Relaxed structures from a DFT study of interstitial H near the interface of nitrided SiO2 on 4H-SiC(11-20)

They can include metastable forms and reference structures, such as a clean host or a free molecule. Learned potentials proposed many of the starting structures, and made any amorphous part.

A periodic cell (C68H5N12O60Si107, charge -1), relaxed in HSE06:
252
Lattice="10.6618 0 0 0 10.0772 0 0.2082 1.0451 27.3764" pbc="T T T"
Si 2.634 0.165 0.618
C 2.722 2.129 0.581
Si 8.011 0.401 0.748
Si 0.948 2.879 0.66
Si 9.952 5.385 0.701
Si 6.195 7.813 0.737
C 6.302 9.687 0.717
Si 6.261 2.85 0.809
Si 4.589 5.283 0.807
Si 0.938 7.839 0.788
N 7.846 2.148 0.927
N 0.874 4.64 0.865
N 6.21 4.601 0.916
N 4.626 7.033 0.925
N 10.012 7.133 0.912
N 1.006 9.601 0.862
C 0.037 2.12 2.14
C 8.932 4.664 2.132
C 3.619 9.654 2.129
Si 0.078 0.231 2.187
Si 5.374 0.258 2.219
Si 3.58 2.745 2.223
Si 8.909 2.773 2.192
C 3.581 4.64 2.237
Si 1.817 5.269 2.219
Si 7.162 5.282 2.217
C 1.878 7.148 2.221
C 7.206 7.167 2.164
Si 3.651 7.746 2.239
Si 8.979 7.793 2.197
C 8.965 9.696 2.163
C 5.343 2.142 2.262
Si 2.724 0.221 3.713
Si 8.069 0.242 3.742
C 2.688 2.117 3.732
Si 0.915 2.746 3.729
C 0.93 4.63 3.749
Si 9.824 5.279 3.736
C 0.94 9.681 3.748
C 6.294 9.687 3.732
C 8.063 2.147 3.759
Si 6.271 2.767 3.778
C 6.285 4.66 3.77
Si 4.492 5.283 3.784
C 4.511 7.178 3.794
C 9.83 7.179 3.752
Si 0.957 7.782 3.758
Si 6.289 7.792 3.751
C 3.64 9.714 5.225
Si 0.052 0.241 5.29
Si 5.4 0.241 5.271
C 0.048 2.132 5.275
C 5.388 2.134 5.296
Si 3.595 2.734 5.292
Si 8.943 2.76 5.296
C 3.605 4.626 5.298
C 8.942 4.648 5.278
Si 1.826 5.259 5.286
Si 7.17 5.282 5.299
C 1.824 7.132 5.257
C 7.188 7.174 5.279
Si 8.963 7.794 5.297
C 8.942 9.684 5.276
Si 3.586 7.822 5.362
C 2.716 2.101 6.824
C 8.055 2.13 6.831
Si 0.953 2.74 6.819
Si 6.279 2.756 6.826
C 0.944 4.631 6.825
C 6.285 4.636 6.829
Si 4.508 5.264 6.828
Si 9.842 5.287 6.818
C 4.551 7.135 6.831
C 9.858 7.176 6.823
Si 1.019 7.818 6.821
Si 6.291 7.789 6.815
H 2.736 8.448 6.817
C 0.901 9.711 6.829
C 6.279 9.683 6.815
Si 2.724 10.226 6.816
Si 8.056 10.312 6.82
C 7.185 7.172 8.348
Si 3.584 7.823 8.299
Si 8.961 7.792 8.346
C 5.388 2.137 8.354
C 10.713 2.133 8.364
Si 3.601 2.743 8.353
Si 8.942 2.757 8.365
C 3.608 4.634 8.36
C 8.943 4.644 8.356
Si 1.83 5.265 8.361
Si 7.171 5.281 8.355
C 1.824 7.136 8.385
C 3.637 9.718 8.402
C 8.941 9.682 8.363
Si 5.394 10.323 8.354
Si 10.712 10.319 8.368
C 2.709 2.136 9.914
C 8.043 2.132 9.906
Si 0.932 2.748 9.899
Si 6.267 2.764 9.88
C 0.937 4.63 9.898
C 6.274 4.651 9.892
Si 4.498 5.29 9.88
Si 9.828 5.272 9.89
C 4.506 7.181 9.883
C 9.841 7.166 9.889
Si 0.958 7.785 9.887
Si 6.279 7.796 9.869
C 0.951 9.68 9.919
C 6.287 9.685 9.882
Si 2.73 10.319 9.909
Si 8.057 10.313 9.893
C 5.381 2.146 11.413
C 10.702 2.122 11.436
Si 8.921 2.742 11.449
Si 3.593 2.766 11.442
C 8.924 4.637 11.437
C 3.621 4.657 11.425
Si 1.836 5.265 11.414
Si 7.152 5.286 11.422
C 1.855 7.171 11.412
C 7.18 7.181 11.404
Si 3.637 7.795 11.423
Si 8.965 7.796 11.409
C 8.945 9.688 11.436
Si 5.399 10.32 11.4
C 3.614 9.694 11.458
Si 10.722 10.302 11.464
Si 9.846 5.282 12.938
C 9.895 7.168 12.942
C 6.298 9.691 12.944
C 2.665 2.142 13.029
C 8.018 2.124 13.029
Si 0.889 2.716 12.993
Si 6.249 2.768 12.96
C 0.931 4.621 12.963
C 6.266 4.659 13.004
Si 4.481 5.289 12.976
C 4.558 7.17 13.003
Si 1.003 7.786 12.955
Si 6.323 7.794 12.953
Si 2.71 10.334 12.992
Si 8.075 10.295 12.994
C 0.954 9.674 13.073
N 5.222 2.141 14.24
N 2.018 7.104 14.226
N 10.573 2.002 14.31
N 3.491 4.625 14.295
N 7.33 7.137 14.254
N 9.013 9.576 14.336
Si 3.643 2.874 14.445
Si 1.883 5.37 14.385
Si 7.245 5.382 14.439
Si 8.941 7.813 14.408
Si 5.347 10.457 14.351
Si 8.993 2.764 14.513
C 9 4.668 14.529
Si 3.591 7.82 14.456
C 3.652 9.686 14.471
Si 10.598 10.329 14.547
H 3.148 10.04 15.378
O 6.336 10.125 15.578
O 0.919 5.16 15.707
O 9.643 7.112 15.725
H 8.419 2.277 15.786
O 6.468 4.947 15.793
Si 9.983 5.506 15.887
O 4.169 7.329 15.898
O 3.152 2.531 15.983
O 0.435 9.917 16.08
O 4.157 4.689 17.111
Si 5.737 5.06 17.204
Si 6.378 10.021 17.154
Si 3.338 3.33 17.392
O 9.553 5.078 17.392
Si 4.626 7.6 17.414
O 5.122 9.123 17.617
O 7.749 9.34 17.6
Si 0.527 9.982 17.707
O 6.403 1.414 17.772
O 5.828 6.571 17.755
O 0.415 1.449 18.137
O 1.911 3.583 18.077
O 6.405 4.008 18.226
O 1.937 9.421 18.271
O 4.222 2.517 18.492
O 3.422 7.337 18.459
O 10.062 9.174 18.561
Si 5.827 2.579 18.696
Si 0.952 2.678 19.011
Si 9.877 5.036 18.968
Si 8.514 9.299 19.01
O 0.44 6.044 19.32
Si 2.738 8.502 19.338
O 10.319 3.55 19.418
O 7.895 8.039 19.805
O 8.622 5.509 19.887
O 8.252 10.603 19.945
O 3.932 9.309 20.064
O 6.303 2.352 20.206
O 1.801 2.2 20.296
O 1.789 7.897 20.504
Si 0.66 6.781 20.745
Si 8.435 6.87 20.763
Si 7.194 1.229 20.954
O 9.902 7.4 21.229
O 6.128 10.177 21.443
Si 4.55 9.79 21.47
O 3.727 1.045 21.826
Si 2.343 1.854 21.762
O 1.026 5.71 21.906
O 7.467 6.625 22.022
O 8.04 1.988 22.109
O 1.171 0.994 22.482
O 4.314 8.602 22.535
O 2.667 3.172 22.646
O 9.676 4.124 22.664
O 6.999 4.236 22.944
Si 8.316 3.288 23.044
Si 0.177 5.162 23.177
Si 6.843 5.814 23.292
O 5.308 6.327 23.546
Si 4.937 7.9 23.846
O 10.182 6.373 23.988
O 6.39 8.54 24.072
Si 1.017 10.859 24.08
Si 2.325 3.402 24.212
O 1.21 4.551 24.244
O 10.13 10.742 24.443
O 1.899 9.602 24.528
O 8.564 2.785 24.565
O 7.697 5.999 24.661
O 1.646 2.072 24.823
O 7.558 10.524 25.017
O 3.6 3.755 25.113
Si 9.1 6.669 25.133
O 3.99 8.238 25.122
O 8.88 8.265 25.058
Si 8.884 1.34 25.206
Si 7.426 8.939 25.218
Si 2.837 9.184 25.779
O 9.54 6.132 26.589
O 6.901 8.409 26.637
O 3.382 10.497 26.615
Si 4.043 3.996 26.651
O 9.154 1.331 26.786
H 0.424 3.618 26.794
O 1.874 8.377 26.792
O 5.593 3.475 26.85
O 4.117 5.621 26.868
H 5.969 11.079 27.205

A periodic cell (C68H5N12O60Si107, charge -1), relaxed in HSE06:
252
Lattice="10.6618 0 0 0 10.0772 0 0.2082 1.0451 27.3764" pbc="T T T"
Si 2.631 0.168 0.622
C 2.721 2.128 0.579
Si 8.009 0.403 0.75
Si 0.948 2.885 0.664
Si 9.955 5.385 0.705
Si 6.196 7.812 0.734
C 6.3 9.686 0.719
Si 6.261 2.85 0.807
Si 4.588 5.28 0.796
Si 0.937 7.84 0.792
N 7.846 2.149 0.928
N 0.876 4.644 0.871
N 6.211 4.601 0.912
N 4.626 7.032 0.917
N 10.012 7.134 0.914
N 1.004 9.603 0.866
C 0.038 2.129 2.146
C 8.936 4.665 2.134
C 3.618 9.651 2.137
Si 0.074 0.241 2.187
Si 5.373 0.259 2.219
Si 3.577 2.742 2.22
Si 8.911 2.776 2.193
C 3.579 4.637 2.221
Si 1.813 5.267 2.239
Si 7.167 5.278 2.215
C 1.877 7.15 2.227
C 7.207 7.166 2.161
Si 3.647 7.743 2.224
Si 8.981 7.793 2.197
C 8.962 9.697 2.166
C 5.341 2.141 2.26
Si 2.713 0.213 3.719
Si 8.067 0.244 3.745
C 2.685 2.105 3.73
Si 0.918 2.766 3.741
Si 9.834 5.277 3.746
Si 6.296 7.79 3.744
C 0.933 9.686 3.743
C 6.286 9.683 3.736
C 8.06 2.145 3.758
Si 6.27 2.764 3.777
C 0.945 4.652 3.783
C 6.288 4.656 3.76
Si 4.498 5.257 3.763
C 4.519 7.165 3.772
C 9.829 7.181 3.756
Si 0.952 7.795 3.758
C 3.63 4.589 5.246
Si 0.056 0.236 5.286
Si 5.396 0.234 5.281
C 0.041 2.122 5.276
C 5.384 2.121 5.295
Si 3.603 2.734 5.272
Si 8.935 2.762 5.296
C 8.922 4.649 5.274
Si 7.147 5.276 5.305
C 1.832 7.192 5.276
C 7.176 7.172 5.278
Si 3.618 7.796 5.299
Si 8.948 7.792 5.292
C 3.615 9.686 5.266
C 8.943 9.683 5.282
Si 1.878 5.293 5.384
C 2.713 2.127 6.823
C 8.043 2.138 6.83
Si 0.926 2.743 6.819
Si 6.262 2.775 6.826
C 0.881 4.597 6.824
C 6.242 4.658 6.829
Si 4.388 5.295 6.828
Si 9.815 5.264 6.817
H 2.72 5.885 6.827
C 4.523 7.193 6.831
C 9.833 7.165 6.823
Si 0.95 7.798 6.823
Si 6.286 7.798 6.815
C 0.942 9.687 6.829
C 6.284 9.685 6.815
Si 2.72 10.315 6.816
Si 8.054 10.322 6.82
Si 1.888 5.301 8.257
Si 7.148 5.275 8.348
C 7.173 7.17 8.348
Si 5.39 10.316 8.345
C 5.385 2.124 8.355
C 10.707 2.122 8.363
Si 3.609 2.744 8.373
Si 8.935 2.758 8.364
C 3.635 4.597 8.412
C 8.923 4.645 8.36
C 1.83 7.197 8.369
Si 3.613 7.8 8.36
Si 8.947 7.789 8.351
C 3.612 9.69 8.361
C 8.943 9.681 8.357
Si 10.717 10.314 8.372
C 2.707 2.123 9.915
C 8.041 2.131 9.906
Si 0.935 2.769 9.887
Si 6.266 2.761 9.881
C 6.279 4.648 9.902
C 0.953 4.652 9.864
Si 4.505 5.265 9.899
Si 9.84 5.269 9.88
C 4.513 7.168 9.902
C 9.84 7.168 9.884
Si 0.952 7.796 9.889
Si 6.286 7.793 9.875
C 0.944 9.684 9.925
C 6.28 9.682 9.877
Si 2.719 10.312 9.903
Si 8.056 10.315 9.89
C 5.38 2.144 11.414
C 10.704 2.131 11.43
Si 8.922 2.746 11.447
Si 3.59 2.763 11.444
C 8.929 4.639 11.435
C 3.619 4.654 11.438
Si 1.832 5.263 11.395
Si 7.159 5.282 11.423
C 1.854 7.172 11.408
C 7.182 7.179 11.407
Si 3.633 7.792 11.435
Si 8.967 7.795 11.409
C 3.613 9.69 11.448
C 8.942 9.689 11.433
Si 5.398 10.32 11.4
Si 10.718 10.313 11.464
Si 9.849 5.281 12.935
C 9.895 7.168 12.94
C 6.297 9.69 12.942
C 2.664 2.141 13.03
C 8.018 2.124 13.027
Si 0.889 2.721 12.989
Si 6.249 2.768 12.961
C 0.933 4.624 12.958
C 6.268 4.659 13.006
Si 4.48 5.285 12.983
C 4.559 7.168 13.007
Si 1.002 7.786 12.952
Si 6.324 7.793 12.956
Si 2.707 10.335 12.986
Si 8.074 10.297 12.992
C 0.953 9.675 13.069
N 5.221 2.141 14.24
N 2.018 7.104 14.223
N 10.573 2.003 14.306
N 3.491 4.624 14.303
N 7.331 7.137 14.255
N 9.013 9.576 14.333
Si 5.346 10.457 14.35
Si 3.641 2.873 14.448
Si 1.883 5.37 14.381
Si 7.247 5.381 14.441
Si 8.942 7.814 14.407
Si 8.994 2.765 14.511
C 9.001 4.669 14.528
Si 3.589 7.821 14.458
C 3.651 9.686 14.465
Si 10.598 10.331 14.544
H 3.142 10.043 15.368
O 6.333 10.122 15.578
O 0.92 5.161 15.705
O 9.644 7.113 15.724
H 8.421 2.278 15.785
O 6.471 4.948 15.796
Si 9.984 5.506 15.886
O 4.166 7.332 15.9
O 3.153 2.527 15.986
O 0.434 9.917 16.078
O 4.158 4.688 17.113
Si 5.738 5.06 17.206
Si 6.376 10.021 17.155
Si 3.339 3.329 17.394
O 9.554 5.08 17.391
Si 4.625 7.6 17.416
O 5.121 9.123 17.62
O 7.748 9.34 17.6
Si 0.526 9.982 17.705
O 6.402 1.415 17.771
O 5.826 6.572 17.756
O 0.414 1.449 18.135
O 1.911 3.582 18.078
O 6.405 4.008 18.229
O 1.936 9.421 18.27
O 4.222 2.518 18.495
O 3.421 7.338 18.461
O 10.061 9.175 18.559
Si 5.827 2.579 18.697
Si 0.951 2.677 19.011
Si 9.878 5.037 18.967
Si 8.513 9.299 19.01
O 0.44 6.044 19.32
Si 2.737 8.503 19.339
O 10.319 3.55 19.418
O 7.895 8.039 19.805
O 8.623 5.509 19.886
O 8.252 10.602 19.946
O 3.931 9.309 20.065
O 6.303 2.351 20.207
O 1.798 2.195 20.296
O 1.788 7.899 20.505
Si 0.659 6.782 20.746
Si 8.435 6.87 20.763
Si 7.194 1.228 20.956
O 9.902 7.4 21.23
O 6.128 10.177 21.445
Si 4.55 9.79 21.471
O 3.727 1.045 21.827
Si 2.341 1.851 21.761
O 1.027 5.71 21.906
O 7.467 6.624 22.022
O 8.04 1.988 22.111
O 1.171 0.989 22.483
O 4.313 8.602 22.537
O 2.663 3.17 22.644
O 9.678 4.124 22.665
O 7 4.236 22.946
Si 8.317 3.288 23.045
Si 0.179 5.162 23.178
Si 6.844 5.814 23.294
O 5.308 6.327 23.548
Si 4.938 7.9 23.847
O 10.184 6.372 23.989
O 6.391 8.541 24.07
Si 1.017 10.857 24.081
Si 2.324 3.4 24.211
O 1.212 4.551 24.245
O 10.129 10.741 24.445
O 1.9 9.602 24.533
O 8.566 2.786 24.567
O 7.699 6 24.662
O 1.643 2.072 24.823
O 7.558 10.525 25.016
O 3.603 3.748 25.109
Si 9.103 6.67 25.134
O 3.992 8.24 25.125
O 8.882 8.266 25.057
Si 8.884 1.34 25.207
Si 7.428 8.939 25.216
Si 2.839 9.184 25.783
Si 4.044 3.993 26.647
O 9.543 6.135 26.59
O 6.903 8.41 26.635
O 3.383 10.497 26.622
O 9.152 1.329 26.787
O 5.594 3.471 26.85
H 0.423 3.625 26.797
O 1.876 8.379 26.797
O 4.122 5.619 26.853
H 5.967 11.079 27.207

A periodic cell (C68H5N12O60Si107, net moment 1 μB), relaxed in HSE06:
252
Lattice="10.6618 0 0 0 10.0772 0 0.2082 1.0451 27.3764" pbc="T T T"
Si 2.632 0.168 0.611
C 2.722 2.13 0.578
Si 8.012 0.404 0.739
Si 0.949 2.881 0.653
Si 9.952 5.386 0.692
Si 6.198 7.815 0.726
C 6.302 9.689 0.716
Si 6.262 2.851 0.801
Si 4.59 5.283 0.796
Si 0.938 7.842 0.782
N 7.846 2.15 0.928
N 0.874 4.641 0.867
N 6.21 4.602 0.916
N 4.629 7.033 0.923
N 10.015 7.134 0.914
N 1.006 9.603 0.866
C 0.038 2.125 2.142
C 8.934 4.666 2.132
C 3.619 9.656 2.134
Si 0.075 0.237 2.181
Si 5.375 0.261 2.211
Si 3.58 2.743 2.213
Si 8.909 2.775 2.188
C 3.58 4.639 2.232
Si 1.817 5.271 2.213
Si 7.164 5.282 2.21
C 1.878 7.151 2.226
C 7.208 7.169 2.162
Si 3.649 7.75 2.218
Si 8.982 7.796 2.19
C 8.963 9.699 2.164
C 5.343 2.143 2.26
Si 2.719 0.22 3.71
Si 8.07 0.246 3.738
C 2.69 2.117 3.733
Si 0.915 2.749 3.727
Si 9.822 5.281 3.731
Si 6.301 7.796 3.738
C 0.939 9.685 3.747
C 6.289 9.688 3.734
C 8.063 2.149 3.759
Si 6.271 2.766 3.771
C 0.932 4.64 3.753
C 6.285 4.659 3.768
Si 4.495 5.273 3.769
C 4.522 7.172 3.771
C 9.831 7.182 3.755
Si 0.956 7.791 3.754
Si 0.055 0.242 5.284
Si 5.401 0.241 5.274
C 0.048 2.133 5.278
C 5.382 2.134 5.294
Si 3.599 2.747 5.279
Si 8.938 2.76 5.294
C 3.604 4.637 5.295
C 8.939 4.65 5.277
Si 1.826 5.264 5.287
Si 7.166 5.282 5.295
C 1.834 7.155 5.276
C 7.179 7.176 5.279
Si 3.622 7.795 5.295
Si 8.951 7.798 5.288
C 3.625 9.699 5.25
C 8.944 9.687 5.279
C 2.716 2.136 6.823
C 8.05 2.135 6.83
Si 0.939 2.754 6.819
Si 6.273 2.759 6.826
C 0.941 4.642 6.825
C 6.278 4.646 6.829
Si 4.5 5.268 6.828
Si 9.83 5.279 6.818
C 4.524 7.158 6.832
C 9.834 7.171 6.823
Si 0.95 7.794 6.822
Si 6.289 7.798 6.814
H 2.731 8.446 6.826
C 0.928 9.697 6.829
C 6.279 9.686 6.814
Si 2.723 10.316 6.815
Si 8.057 10.318 6.819
C 7.176 7.173 8.347
C 5.382 2.137 8.354
C 10.713 2.133 8.36
Si 3.605 2.756 8.365
Si 8.937 2.757 8.367
C 3.608 4.645 8.362
C 8.94 4.645 8.357
Si 1.831 5.269 8.36
Si 7.167 5.281 8.359
C 1.834 7.158 8.366
Si 3.619 7.796 8.366
Si 8.949 7.796 8.355
C 3.622 9.701 8.375
C 8.944 9.685 8.359
Si 5.395 10.323 8.351
Si 10.716 10.319 8.375
C 2.711 2.135 9.911
C 8.043 2.134 9.906
Si 0.932 2.751 9.9
Si 6.268 2.762 9.886
C 0.938 4.638 9.894
C 6.275 4.651 9.893
Si 4.502 5.279 9.893
Si 9.826 5.273 9.895
C 4.517 7.175 9.905
C 9.842 7.168 9.885
Si 0.956 7.793 9.891
Si 6.29 7.799 9.88
C 0.949 9.683 9.92
C 6.283 9.687 9.878
Si 2.724 10.318 9.912
Si 8.058 10.317 9.897
C 5.382 2.146 11.414
C 10.703 2.126 11.433
C 8.925 4.639 11.438
C 3.621 4.655 11.427
Si 1.835 5.266 11.421
Si 7.153 5.285 11.43
C 1.855 7.173 11.407
C 7.183 7.181 11.406
Si 3.635 7.797 11.444
Si 8.968 7.798 11.416
C 8.944 9.69 11.435
Si 5.401 10.322 11.407
Si 8.921 2.744 11.455
Si 3.593 2.764 11.451
C 3.615 9.694 11.452
Si 10.72 10.307 11.472
Si 9.846 5.283 12.945
C 9.896 7.169 12.942
C 6.299 9.692 12.944
C 2.666 2.143 13.029
C 8.02 2.125 13.029
Si 0.89 2.718 12.998
Si 6.251 2.769 12.967
C 0.931 4.622 12.962
C 6.267 4.66 13.005
Si 4.482 5.289 12.985
C 4.559 7.171 13.006
Si 1.001 7.788 12.959
Si 6.325 7.796 12.961
Si 2.709 10.336 12.995
Si 8.075 10.298 13
C 0.954 9.676 13.071
N 5.222 2.141 14.238
N 2.02 7.104 14.219
N 10.573 2.002 14.307
N 3.491 4.624 14.294
N 7.332 7.137 14.253
N 9.015 9.576 14.333
Si 1.883 5.371 14.39
Si 7.246 5.382 14.449
Si 8.942 7.815 14.415
Si 5.349 10.457 14.358
Si 8.994 2.766 14.52
Si 3.644 2.874 14.455
C 9.001 4.669 14.531
Si 3.591 7.822 14.465
C 3.653 9.687 14.469
Si 10.6 10.33 14.555
H 3.146 10.042 15.374
O 6.341 10.122 15.578
O 0.919 5.161 15.706
O 9.647 7.112 15.725
H 8.418 2.274 15.789
O 6.466 4.945 15.794
Si 9.984 5.506 15.897
O 4.17 7.325 15.898
O 3.152 2.528 15.985
O 0.438 9.913 16.078
O 4.157 4.683 17.108
Si 5.736 5.056 17.211
Si 6.38 10.018 17.158
Si 3.338 3.326 17.4
O 9.551 5.075 17.395
Si 4.625 7.597 17.42
O 5.12 9.121 17.61
O 7.75 9.335 17.599
Si 0.528 9.979 17.712
O 6.401 1.413 17.768
O 5.827 6.568 17.754
O 0.409 1.448 18.129
O 1.907 3.578 18.074
O 6.406 4.003 18.228
O 1.939 9.422 18.27
O 4.222 2.514 18.496
O 3.418 7.335 18.456
O 10.062 9.167 18.557
Si 5.828 2.574 18.701
Si 0.948 2.672 19.01
Si 9.874 5.032 18.974
Si 8.515 9.294 19.012
O 0.437 6.041 19.32
Si 2.737 8.5 19.34
O 10.317 3.545 19.419
O 7.894 8.033 19.804
O 8.618 5.503 19.889
O 8.254 10.598 19.944
O 3.936 9.302 20.062
O 6.305 2.345 20.209
O 1.799 2.187 20.29
O 1.786 7.897 20.504
Si 0.659 6.779 20.746
Si 8.434 6.866 20.765
Si 7.196 1.222 20.957
O 9.9 7.395 21.233
O 6.131 10.169 21.445
Si 4.553 9.784 21.468
O 3.729 1.039 21.824
Si 2.345 1.846 21.755
O 1.029 5.707 21.905
O 7.465 6.622 22.024
O 8.042 1.979 22.113
O 1.173 0.986 22.481
O 4.311 8.599 22.537
O 2.665 3.166 22.638
O 9.677 4.12 22.662
O 6.999 4.23 22.947
Si 8.317 3.284 23.041
Si 0.179 5.156 23.172
Si 6.842 5.808 23.291
O 5.308 6.322 23.552
Si 4.939 7.896 23.843
O 10.188 6.366 23.99
O 6.391 8.539 24.071
Si 1.02 10.854 24.075
Si 2.324 3.395 24.202
O 1.209 4.543 24.244
O 10.134 10.736 24.447
O 1.899 9.597 24.533
O 8.567 2.784 24.566
O 7.696 5.995 24.663
O 1.652 2.066 24.823
O 7.561 10.522 25.027
O 3.6 3.75 25.107
Si 9.1 6.664 25.124
O 3.998 8.235 25.128
O 8.885 8.261 25.06
Si 8.888 1.339 25.201
Si 7.431 8.935 25.211
Si 2.842 9.18 25.773
Si 4.044 3.994 26.637
O 9.537 6.132 26.589
O 6.907 8.405 26.636
O 3.385 10.493 26.623
O 9.159 1.333 26.786
O 5.593 3.474 26.85
H 0.419 3.618 26.792
O 1.885 8.376 26.801
O 4.115 5.619 26.865
H 5.971 11.079 27.202
